Relaxed surfaces of Th2Ru2In (P4/mbm)

Miller indices refer to the conventional cell with roughly a = 7.6 Å, c = 3.9 Å. A slab's termination, or an adsorbate's site, needn't be the most stable one. Unless it was free, the lattice is the bulk crystal's, which may come from another functional.

A (201) slab with N added as an adsorbate (6 In, 1 N, 12 Ru and 12 Th atoms), relaxed in RPBE with the first 16 atoms held:
31
Lattice="7.7391 0 0 0 10.9395 0 0 0 22.5818" pbc="T T F"
Th 5.045 4.631 6.975
Th 6.564 10.1 6.975
Ru 6.755 2.424 7.088
Ru 4.853 7.894 7.088
In 3.92 1.423 7.317
In 7.689 6.893 7.317
Th 1.198 3.676 7.694
Th 2.671 9.146 7.694
Ru 0.981 0.31 7.839
Ru 2.889 5.78 7.839
Ru 6.697 4.841 9.212
Ru 4.911 10.311 9.212
Th 6.39 1.831 9.71
Th 5.219 7.301 9.71
In 3.87 4.093 10.041
In 0 9.563 10.041
Th 1.414 6.407 10.264
Th 2.513 0.876 10.354
Ru 1.057 3.249 10.824
Ru 2.887 8.734 10.903
Ru 4.946 1.825 12.23
Ru 6.499 8.048 12.182
Th 5.13 10.2 12.337
Th 6.688 4.797 12.388
Ru 1.243 6.928 12.834
In 4.014 6.951 12.923
In 7.601 1.604 12.984
Ru 2.472 0.81 13.11
Th 2.449 3.855 13.206
Th 1.371 9.472 13.254
N 0.713 5.03 13.699

A (201) slab (6 In, 12 Ru and 12 Th atoms), relaxed in RPBE with the first 16 atoms held:
30
Lattice="7.7391 0 0 0 10.9395 0 0 0 22.5818" pbc="T T F"
Th 5.045 4.631 6.975
Th 6.564 10.1 6.975
Ru 6.755 2.424 7.088
Ru 4.853 7.894 7.088
In 3.92 1.423 7.317
In 7.689 6.893 7.317
Th 1.198 3.676 7.694
Th 2.671 9.146 7.694
Ru 0.981 0.31 7.839
Ru 2.889 5.78 7.839
Ru 6.697 4.841 9.212
Ru 4.911 10.311 9.212
Th 6.39 1.831 9.71
Th 5.219 7.301 9.71
In 3.87 4.093 10.041
In 0 9.563 10.041
Th 2.52 0.882 10.371
Th 1.354 6.354 10.367
Ru 1.05 3.344 10.86
Ru 2.817 8.816 10.858
Ru 4.854 2.414 12.242
Ru 6.751 7.887 12.243
Th 6.543 4.52 12.38
Th 5.071 9.986 12.386
In 0.048 1.302 12.764
In 3.827 6.774 12.767
Ru 2.884 0.286 13
Ru 0.988 5.766 12.991
Th 2.696 3.563 13.103
Th 1.176 9.028 13.103
